Computed properties of Mg2Al3GaTe8 (C2)

This crystal was modelled from MgGa2Te4 (I-4; itself a constructed crystal) by replacing 75% of the Ga by Al in an ordered pattern.

VASP relaxed the cell in HSE06, with PBE PAW potentials (Mg, Al, Ga_d, Te_GW), a 450 eV cutoff, Gaussian smearing of 0.02 eV, 25% exact exchange screened at 0.2 1/Å, and energies, forces and stresses corrected to twice the k-points along each axis by r2SCAN's change. A copy was also relaxed with r2SCAN (VASP) and the machine-learned potential MACE-MPA-0+D3(BJ).

Computing times, on virtual CPUs of a shared Intel Xeon server
Method | k-points | One run
HSE06 (VASP) | 2×2×2 | not given
r2SCAN (VASP) | 4×4×3 | not given
revTPSS (VASP) | 4×4×3 | not given
TASK (GPAW) | 4×4×3 | 4.5 min on 6 CPUs
B3PW91 (VASP) | 2×2×2 | not given
MACE-MPA-0+D3(BJ) | n/a | under 1 s on 1 CPU
One run is the wall time to compute the 14-atom cell from scratch, at fixed geometry with those k-points, plus any analysis of its bands, orbitals and charges, which differs between methods. Semilocal runs correct the energies, forces and stresses of HSE06 (VASP) for a coarse k-mesh, and a single run's time leaves them out.

Spin-orbit coupling is left out of the properties listed below, though the crystal holds Te. The HSE06 k-mesh is coarse, which can put its gap about 0.05 eV off.

The crystal is monoclinic (C2). Its primitive cell in extended XYZ format, in Å:
14
Lattice="-3.1131 3.1135 -5.9078 3.1131 -3.1135 -5.9078 -6.2269 -6.2276 0" pbc="T T T"
Mg -3.115 -9.34 -5.908
Mg -3.113 -3.115 -5.908
Al -6.227 -6.225 -5.908
Al -6.227 -0.003 -5.908
Al 0 -3.114 -2.956
Ga -3.114 -6.227 -8.859
Te -4.715 -7.674 -4.317
Te -4.707 -1.442 -4.317
Te -4.553 -4.635 -1.59
Te -1.447 -1.511 -7.5
Te -1.512 -4.781 -4.317
Te -1.52 1.442 -4.317
Te -4.787 -4.706 -7.498
Te -1.666 -1.603 -1.592

Method | Band gap (eV) | Formation energy (eV/atom) | Volume per atom (Å³) | Bulk modulus (GPa)
HSE06 | 2.46 | −0.690 | 32.72 | n/a
r2SCAN | 1.99 | −0.684 | 32.85 | n/a
MACE-MPA-0+D3(BJ) | n/a | −0.493 | 31.97 | 36

In HSE06 the gap is indirect; the valence edge is mainly Te p; the conduction edge is mainly Te p and Ga s.

At 0 K, MACE-MPA-0+D3(BJ) finds no imaginary vibration at the zone centre.